Relaxed structures from a DFT study of ZnMe2 adsorbed on β-Si3N4(0001) with 6.0 NH2 and 6.0 NH per nm²

They can include metastable forms and reference structures, such as a clean host or a free molecule. Learned potentials proposed many of the starting structures, and made any amorphous part.

A slab (C2H51N69Si45Zn), relaxed in r2SCAN+rVV10 with the first 60 atoms held:
168
Lattice="13.1581 0 0 -6.5791 11.3953 0 0 0 30" pbc="T T F"
H 10.907 0.976 5
H 6.859 1.361 5
H 1.971 1.461 5
H 4.328 4.775 5
H 0.28 5.159 5
H 8.55 5.26 5
H -2.251 8.573 5
H 6.859 8.957 5
H 1.971 9.058 5
H 4.546 1.866 5.36
H -0.657 2.727 5.36
H 9.268 3.005 5.359
H -2.033 5.664 5.36
H 5.922 6.525 5.36
H 2.689 6.803 5.359
H 4.546 9.463 5.36
H -0.657 10.323 5.36
H -3.89 10.602 5.359
N 8.772 0 6.197
Si 10.487 0.212 6.197
Si 7.731 1.379 6.197
Si 1.52 2.207 6.197
N -0.203 2.392 6.197
N 4.609 2.426 6.197
N 8.752 2.779 6.197
N 2.193 3.798 6.197
Si 3.908 4.011 6.197
Si 1.152 5.177 6.197
Si 8.099 6.006 6.197
N -1.97 6.225 6.197
N 6.376 6.191 6.197
N 2.173 6.577 6.197
N -4.386 7.597 6.197
Si -2.672 7.809 6.197
Si 7.731 8.975 6.197
Si 1.52 9.804 6.197
N -0.203 9.989 6.197
N 4.609 10.023 6.197
N -4.406 10.375 6.197
N 4.386 0 7.649
N 10.985 1.02 7.649
N 1.97 1.372 7.649
N 6.782 1.406 7.649
Si 5.059 1.591 7.649
Si -1.152 2.42 7.649
Si 9.251 3.586 7.649
N -2.193 3.799 7.649
N 4.406 4.818 7.649
N 0.203 5.205 7.649
N 8.549 5.171 7.649
Si -1.52 5.389 7.649
Si 5.427 6.218 7.649
Si 2.672 7.384 7.649
N 4.386 7.597 7.649
N -2.173 8.617 7.649
N 1.97 8.969 7.649
N 6.782 9.003 7.649
Si 5.059 9.188 7.649
Si -1.152 10.017 7.649
Si -3.908 11.183 7.649
N 8.772 0.002 9.129
Si 10.492 0.202 9.102
Si 7.737 1.392 9.103
Si 1.504 2.206 9.103
N -0.22 2.391 9.094
N 4.62 2.414 9.098
N 8.759 2.792 9.095
N 2.193 3.796 9.126
Si 3.912 3.998 9.096
Si 1.157 5.183 9.102
Si 8.086 6.007 9.102
N -1.96 6.212 9.095
N 6.36 6.19 9.093
N 2.181 6.588 9.1
N -4.385 7.597 9.13
Si -2.664 7.797 9.103
Si 7.74 8.988 9.101
Si 1.507 9.808 9.102
N -0.219 9.989 9.096
N 4.617 10.011 9.095
N -4.398 10.391 9.096
N 4.403 4.808 10.547
N 10.991 1.002 10.556
N 1.952 1.381 10.557
N 6.797 1.42 10.56
Si 5.079 1.591 10.563
Si -1.163 2.409 10.557
Si 9.246 3.6 10.557
N 10.964 3.798 10.649
N 0.216 5.199 10.554
N 8.531 5.173 10.555
Si -1.502 5.383 10.556
Si 5.417 6.211 10.551
Si 2.667 7.405 10.554
N -2.17 8.602 10.556
N 1.961 8.982 10.558
N 6.796 9.015 10.554
Si 5.078 9.187 10.554
Si -1.166 10.007 10.556
Si -3.914 11.203 10.56
N 4.386 0.005 10.656
N 4.387 7.601 10.652
N -0.159 2.416 11.938
N 8.752 2.725 11.939
N 6.427 6.228 11.93
N -2.013 6.253 11.936
N 2.149 6.528 11.927
N -0.16 10.01 11.939
N 4.568 10.053 11.938
N -4.41 10.321 11.936
Si 10.481 0.231 12.022
Si 7.724 1.362 12.027
Si 1.533 2.204 12.029
N 4.576 2.465 11.951
Si 3.884 4.022 11.999
Si 1.13 5.159 12.029
Si 8.122 6.006 12.018
Si -2.68 7.826 12.022
Si 7.725 8.957 12.017
Si 1.533 9.813 12.017
N 8.779 -0.001 12.18
N 2.19 3.801 12.178
N -4.385 7.595 12.181
H 4.152 1.832 12.63
H 9.507 2.687 12.623
H -0.503 3.077 12.634
H -2.419 5.621 12.624
H 6.107 6.918 12.609
H 4.211 9.413 12.642
H -3.66 10.287 12.626
H -0.497 10.689 12.621
H 2.534 6.91 12.78
N 10.916 1.127 13.431
N 6.733 1.271 13.43
N 2.091 1.373 13.42
N 0.147 5.095 13.438
N 8.671 5.175 13.426
N -2.251 8.729 13.429
N 6.721 8.882 13.427
N 4.455 4.803 13.473
H 5.473 4.811 13.462
H 4.187 5.782 13.513
N 2.04 8.971 13.456
H 1.793 0.426 13.591
H 11.892 1.332 13.591
H 6.043 1.982 13.618
H 8.378 4.219 13.567
H -0.531 5.83 13.574
H -1.279 8.955 13.577
H 6.095 9.659 13.585
H 1.445 8.216 13.773
H 2.211 9.592 14.235
H 10.444 0.861 14.282
H 7.185 0.969 14.281
H 2.237 1.895 14.271
H 0.656 4.899 14.29
H 8.636 5.707 14.284
H -2.698 8.431 14.284
H 7.224 8.649 14.273
H 4.335 1.633 15.061
H 2.325 6.396 15.07
Zn 3.562 4.117 15.364
C 4.384 2.404 15.835
C 2.511 5.692 15.888
H 5.448 2.586 16.033
H 1.546 5.463 16.349
H 3.083 6.24 16.646
H 3.965 1.973 16.748

A slab (C2H51N69Si45Zn), relaxed in r2SCAN+rVV10 with the first 60 atoms held:
168
Lattice="13.1581 0 0 -6.5791 11.3953 0 0 0 30" pbc="T T F"
H 10.907 0.976 5
H 6.859 1.361 5
H 1.971 1.461 5
H 4.328 4.775 5
H 0.28 5.159 5
H 8.55 5.26 5
H -2.251 8.573 5
H 6.859 8.957 5
H 1.971 9.058 5
H 4.546 1.866 5.36
H -0.657 2.727 5.36
H 9.268 3.005 5.359
H -2.033 5.664 5.36
H 5.922 6.525 5.36
H 2.689 6.803 5.359
H 4.546 9.463 5.36
H -0.657 10.323 5.36
H -3.89 10.602 5.359
N 8.772 0 6.197
Si 10.487 0.212 6.197
Si 7.731 1.379 6.197
Si 1.52 2.207 6.197
N -0.203 2.392 6.197
N 4.609 2.426 6.197
N 8.752 2.779 6.197
N 2.193 3.798 6.197
Si 3.908 4.011 6.197
Si 1.152 5.177 6.197
Si 8.099 6.006 6.197
N -1.97 6.225 6.197
N 6.376 6.191 6.197
N 2.173 6.577 6.197
N -4.386 7.597 6.197
Si -2.672 7.809 6.197
Si 7.731 8.975 6.197
Si 1.52 9.804 6.197
N -0.203 9.989 6.197
N 4.609 10.023 6.197
N -4.406 10.375 6.197
N 4.386 0 7.649
N 10.985 1.02 7.649
N 1.97 1.372 7.649
N 6.782 1.406 7.649
Si 5.059 1.591 7.649
Si -1.152 2.42 7.649
Si 9.251 3.586 7.649
N -2.193 3.799 7.649
N 4.406 4.818 7.649
N 0.203 5.205 7.649
N 8.549 5.171 7.649
Si -1.52 5.389 7.649
Si 5.427 6.218 7.649
Si 2.672 7.384 7.649
N 4.386 7.597 7.649
N -2.173 8.617 7.649
N 1.97 8.969 7.649
N 6.782 9.003 7.649
Si 5.059 9.188 7.649
Si -1.152 10.017 7.649
Si -3.908 11.183 7.649
Si 10.491 0.201 9.099
Si 7.735 1.385 9.102
Si 1.506 2.207 9.103
N -0.22 2.391 9.095
N 4.617 2.412 9.095
N 8.761 2.788 9.098
N 2.193 3.798 9.13
Si 3.914 3.998 9.102
Si 1.161 5.189 9.101
Si 8.086 6.011 9.1
N -1.962 6.213 9.094
N 6.36 6.19 9.095
N 2.182 6.592 9.096
N -4.386 7.6 9.127
Si -2.665 7.799 9.102
Si 7.738 8.988 9.101
Si 1.505 9.804 9.102
N -0.22 9.987 9.096
N 4.62 10.012 9.097
N -4.399 10.39 9.095
N 2.194 11.394 9.125
Si 9.248 3.607 10.549
N 10.983 1.009 10.554
N 1.948 1.374 10.557
N 6.792 1.403 10.552
Si 5.074 1.584 10.556
Si -1.164 2.411 10.555
N -2.191 3.803 10.649
N 4.407 4.804 10.555
N 0.218 5.218 10.555
N 8.543 5.185 10.555
Si -1.5 5.388 10.553
Si 5.413 6.208 10.555
Si 2.666 7.404 10.559
N -2.166 8.597 10.557
N 1.954 8.978 10.557
N 6.796 9.012 10.555
Si 5.078 9.187 10.56
Si -1.162 10.004 10.56
Si -3.914 11.196 10.559
N 4.386 7.601 10.653
N -2.196 11.393 10.652
N -0.159 2.429 11.941
N 4.561 2.455 11.934
N 8.723 2.739 11.922
N 6.419 6.21 11.938
N -2.009 6.253 11.938
N 2.169 6.53 11.941
N -0.157 10.008 11.943
N 4.575 10.061 11.945
N -4.411 10.318 11.94
Si 10.458 0.22 12.007
Si 7.708 1.368 12.026
Si 1.54 2.209 12.021
Si 3.896 4.027 12.019
Si 1.146 5.165 12.018
Si 8.111 6.012 12.013
Si -2.677 7.826 12.023
Si 7.721 8.952 12.021
Si 1.538 9.806 12.025
N 8.763 0.01 12.164
N 2.191 3.8 12.179
N -4.378 7.592 12.177
H 4.148 1.823 12.621
H -0.472 3.139 12.603
H -2.361 5.614 12.645
H 2.922 6.489 12.627
H 6.089 6.896 12.618
H 4.164 9.427 12.631
H -3.657 10.28 12.625
H -0.502 10.675 12.633
H 9.105 3.134 12.77
H 12.004 1.215 13.389
N 6.731 1.32 13.435
N 2.099 1.377 13.425
N 4.325 4.931 13.427
N 0.143 5.087 13.429
N -2.246 8.721 13.431
N 6.72 8.845 13.419
N 2.125 8.997 13.428
N 11.018 0.977 13.495
N 8.612 5.167 13.457
H 1.796 0.423 13.56
H 6.032 2.032 13.573
H 5.295 5.167 13.568
H -0.478 5.867 13.592
H 1.827 8.05 13.601
H -1.274 8.932 13.597
H 6.074 9.6 13.6
H 10.539 1.857 13.664
H 7.993 4.426 13.762
H 8.758 5.801 14.233
H 7.188 1.048 14.295
H 2.036 1.902 14.286
H 3.887 4.623 14.283
H 0.646 4.846 14.272
H -2.728 8.47 14.282
H 7.223 8.623 14.268
H 2.132 9.553 14.274
H -6.349 11.11 15.229
Zn 10.822 -0.001 15.491
H 1.645 11.118 15.479
H 8.709 1.381 15.817
C 8.961 0.332 16.012
C 6.059 10.866 15.987
H 6.138 9.797 16.204
H 6.345 11.389 16.906
H 8.796 0.158 17.078

A slab (C2H51N69Si45Zn), relaxed in r2SCAN+rVV10 with the first 60 atoms held:
168
Lattice="13.1581 0 0 -6.5791 11.3953 0 0 0 30" pbc="T T F"
H 10.907 0.976 5
H 6.859 1.361 5
H 1.971 1.461 5
H 4.328 4.775 5
H 0.28 5.159 5
H 8.55 5.26 5
H -2.251 8.573 5
H 6.859 8.957 5
H 1.971 9.058 5
H 4.546 1.866 5.36
H -0.657 2.727 5.36
H 9.268 3.005 5.359
H -2.033 5.664 5.36
H 5.922 6.525 5.36
H 2.689 6.803 5.359
H 4.546 9.463 5.36
H -0.657 10.323 5.36
H -3.89 10.602 5.359
N 8.772 0 6.197
Si 10.487 0.212 6.197
Si 7.731 1.379 6.197
Si 1.52 2.207 6.197
N -0.203 2.392 6.197
N 4.609 2.426 6.197
N 8.752 2.779 6.197
N 2.193 3.798 6.197
Si 3.908 4.011 6.197
Si 1.152 5.177 6.197
Si 8.099 6.006 6.197
N -1.97 6.225 6.197
N 6.376 6.191 6.197
N 2.173 6.577 6.197
N -4.386 7.597 6.197
Si -2.672 7.809 6.197
Si 7.731 8.975 6.197
Si 1.52 9.804 6.197
N -0.203 9.989 6.197
N 4.609 10.023 6.197
N -4.406 10.375 6.197
N 4.386 0 7.649
N 10.985 1.02 7.649
N 1.97 1.372 7.649
N 6.782 1.406 7.649
Si 5.059 1.591 7.649
Si -1.152 2.42 7.649
Si 9.251 3.586 7.649
N -2.193 3.799 7.649
N 4.406 4.818 7.649
N 0.203 5.205 7.649
N 8.549 5.171 7.649
Si -1.52 5.389 7.649
Si 5.427 6.218 7.649
Si 2.672 7.384 7.649
N 4.386 7.597 7.649
N -2.173 8.617 7.649
N 1.97 8.969 7.649
N 6.782 9.003 7.649
Si 5.059 9.188 7.649
Si -1.152 10.017 7.649
Si -3.908 11.183 7.649
N 8.772 0.003 9.127
Si 10.493 0.202 9.102
Si 7.738 1.391 9.101
Si 1.505 2.207 9.102
N -0.22 2.39 9.096
N 4.62 2.415 9.097
N 8.759 2.793 9.095
N 2.193 3.797 9.124
Si 3.912 3.999 9.099
Si 1.156 5.183 9.102
Si 8.085 6.006 9.103
N -1.962 6.211 9.095
N 6.359 6.19 9.095
N 2.182 6.587 9.098
N -4.386 7.596 9.13
Si -2.665 7.797 9.102
Si 7.74 8.988 9.101
Si 1.507 9.809 9.1
N -0.219 9.989 9.095
N 4.617 10.012 9.094
N -4.398 10.391 9.096
Si 2.669 7.406 10.549
N 10.992 1.001 10.557
N 1.953 1.38 10.557
N 6.796 1.415 10.555
Si 5.078 1.59 10.56
Si -1.162 2.408 10.56
Si 9.244 3.599 10.559
N 4.404 4.807 10.554
N 0.213 5.201 10.552
N 8.527 5.173 10.557
Si -1.505 5.383 10.556
Si 5.415 6.209 10.555
N 4.388 7.602 10.649
N -2.171 8.602 10.555
N 1.964 8.983 10.555
N 6.797 9.016 10.555
Si 5.079 9.187 10.553
Si -1.166 10.007 10.555
Si -3.913 11.203 10.559
N 4.386 0.004 10.653
N 10.963 3.796 10.652
N -0.158 2.411 11.944
N 4.575 2.464 11.945
N 8.747 2.721 11.94
N 6.42 6.227 11.941
N -2.019 6.253 11.934
N 2.145 6.537 11.923
N -0.16 10.008 11.938
N 4.57 10.052 11.938
N -4.41 10.328 11.941
Si 10.481 0.229 12.023
Si 7.721 1.356 12.022
Si 1.538 2.209 12.025
Si 3.878 4.018 12.007
Si 1.129 5.166 12.026
Si 8.119 6.007 12.021
Si -2.683 7.826 12.02
Si 7.725 8.963 12.018
Si 1.532 9.811 12.013
N 2.183 3.808 12.163
N 8.77 7.598 12.179
N 2.2 11.39 12.177
H 4.165 1.83 12.631
H 9.5 2.684 12.626
H -0.502 3.079 12.633
H -2.432 5.622 12.62
H 6.107 6.938 12.603
H 4.219 9.412 12.645
H -3.656 10.286 12.626
H -0.49 10.695 12.618
H 2.522 6.936 12.771
N 10.912 1.124 13.431
N 6.721 1.249 13.42
N 2.125 1.4 13.428
H 5.423 5.016 13.389
N 0.152 5.119 13.435
N 8.677 5.175 13.425
N -2.255 8.73 13.426
N 6.722 8.886 13.428
N 4.438 4.775 13.496
N 2.032 8.966 13.457
H 1.827 0.452 13.599
H 11.885 1.335 13.597
H 6.074 2.003 13.603
H 8.373 4.222 13.56
H -0.549 5.832 13.571
H -1.284 8.967 13.568
H 6.101 9.666 13.591
H 3.956 5.653 13.666
H 1.412 8.227 13.765
H 2.184 9.599 14.232
H 10.43 0.874 14.282
H 7.222 1.023 14.269
H 2.13 1.954 14.274
H 0.608 4.849 14.296
H 8.614 5.701 14.286
H -2.693 8.424 14.283
H 7.225 8.646 14.272
H 6.808 3.509 15.24
H 1.636 3.519 15.47
Zn 4.237 3.789 15.482
H 2.127 5.173 15.817
C 6.051 3.259 15.988
C 2.376 4.122 16.006
H 6.128 2.187 16.196
H 6.325 3.773 16.915
H 2.212 3.943 17.071

A slab (C2H51N69Si45Zn), relaxed in r2SCAN+rVV10 with the first 60 atoms held:
168
Lattice="13.1581 0 0 -6.5791 11.3953 0 0 0 30" pbc="T T F"
H 10.907 0.976 5
H 6.859 1.361 5
H 1.971 1.461 5
H 4.328 4.775 5
H 0.28 5.159 5
H 8.55 5.26 5
H -2.251 8.573 5
H 6.859 8.957 5
H 1.971 9.058 5
H 4.546 1.866 5.36
H -0.657 2.727 5.36
H 9.268 3.005 5.359
H -2.033 5.664 5.36
H 5.922 6.525 5.36
H 2.689 6.803 5.359
H 4.546 9.463 5.36
H -0.657 10.323 5.36
H -3.89 10.602 5.359
N 8.772 0 6.197
Si 10.487 0.212 6.197
Si 7.731 1.379 6.197
Si 1.52 2.207 6.197
N -0.203 2.392 6.197
N 4.609 2.426 6.197
N 8.752 2.779 6.197
N 2.193 3.798 6.197
Si 3.908 4.011 6.197
Si 1.152 5.177 6.197
Si 8.099 6.006 6.197
N -1.97 6.225 6.197
N 6.376 6.191 6.197
N 2.173 6.577 6.197
N -4.386 7.597 6.197
Si -2.672 7.809 6.197
Si 7.731 8.975 6.197
Si 1.52 9.804 6.197
N -0.203 9.989 6.197
N 4.609 10.023 6.197
N -4.406 10.375 6.197
N 4.386 0 7.649
N 10.985 1.02 7.649
N 1.97 1.372 7.649
N 6.782 1.406 7.649
Si 5.059 1.591 7.649
Si -1.152 2.42 7.649
Si 9.251 3.586 7.649
N -2.193 3.799 7.649
N 4.406 4.818 7.649
N 0.203 5.205 7.649
N 8.549 5.171 7.649
Si -1.52 5.389 7.649
Si 5.427 6.218 7.649
Si 2.672 7.384 7.649
N 4.386 7.597 7.649
N -2.173 8.617 7.649
N 1.97 8.969 7.649
N 6.782 9.003 7.649
Si 5.059 9.188 7.649
Si -1.152 10.017 7.649
Si -3.908 11.183 7.649
N 8.772 0.001 9.13
Si 10.493 0.2 9.102
Si 7.737 1.391 9.102
Si 1.507 2.208 9.102
N -0.218 2.39 9.095
N 4.615 2.412 9.098
N 8.758 2.793 9.095
N 2.193 3.798 9.133
Si 3.914 3.999 9.102
Si 1.158 5.189 9.102
Si 8.085 6.007 9.102
N -1.963 6.212 9.094
N 6.361 6.19 9.094
N 2.181 6.589 9.094
N -4.386 7.598 9.13
Si -2.665 7.797 9.102
Si 7.738 8.987 9.102
Si 1.506 9.806 9.101
N -0.219 9.99 9.094
N 4.618 10.01 9.094
N -4.399 10.391 9.097
N 10.992 1.003 10.556
N 1.957 1.376 10.562
N 6.793 1.418 10.556
Si 5.074 1.588 10.561
Si -1.167 2.411 10.554
Si 9.242 3.603 10.558
N 10.962 3.799 10.647
N 4.41 4.802 10.554
N 0.213 5.217 10.556
N 8.533 5.178 10.556
Si -1.507 5.386 10.555
Si 5.418 6.207 10.556
Si 2.668 7.4 10.555
N 4.387 7.597 10.647
N -2.169 8.6 10.554
N 1.955 8.973 10.553
N 6.796 9.02 10.556
Si 5.075 9.184 10.556
Si -1.161 10.003 10.557
Si -3.911 11.194 10.56
N 4.386 0 10.659
N -0.159 2.433 11.936
N 4.56 2.464 11.941
N 8.745 2.726 11.939
N -2.016 6.25 11.937
N 6.426 6.221 11.935
N 2.171 6.527 11.936
N -0.151 10.013 11.933
N 4.562 10.051 11.936
N -4.41 10.329 11.95
Si 10.476 0.228 12.018
Si 7.724 1.358 12.018
Si 1.535 2.223 12.009
Si 3.895 4.04 12.022
Si 1.14 5.168 12.02
Si 8.12 6.011 12.021
Si -2.677 7.825 12.021
Si 7.719 8.958 12.022
Si 1.542 9.803 12.017
N 2.191 3.804 12.184
N -4.382 7.602 12.182
N 2.195 11.393 12.178
H 9.496 2.689 12.627
H -0.496 3.122 12.608
H -2.435 5.619 12.62
H 2.93 6.477 12.616
H 6.088 6.901 12.615
H 4.143 9.418 12.618
H -3.642 10.264 12.62
H -0.496 10.68 12.622
H 4.232 1.841 12.673
N 10.913 1.133 13.424
N 6.724 1.272 13.426
N 4.319 4.971 13.41
N 0.144 5.092 13.431
N 8.682 5.183 13.428
N -2.223 8.729 13.415
N 6.703 8.872 13.415
N 2.104 8.976 13.425
H 1.6 0.415 13.458
N 1.97 1.363 13.49
H 6.03 9.613 13.545
H 11.89 1.351 13.554
H 6.101 2.043 13.61
H 8.357 4.239 13.579
H 5.296 5.179 13.554
H -0.531 5.832 13.561
H 1.796 8.025 13.567
H -1.243 8.917 13.564
H 1.492 1.858 14.242
H 10.485 0.816 14.282
H 7.218 1.013 14.269
H 3.881 4.668 14.268
H 0.653 4.906 14.284
H 8.64 5.727 14.279
H -2.699 8.496 14.274
H 7.184 8.661 14.278
H 2.057 9.513 14.28
H -4.339 9.977 14.825
H 4.817 2.88 14.916
Zn 3.481 0.73 15.423
C 4.523 2.316 15.801
C -4.031 10.458 15.753
H -3.415 9.753 16.319
H -4.934 10.642 16.346
H 5.431 2.068 16.357
H 3.94 2.994 16.436
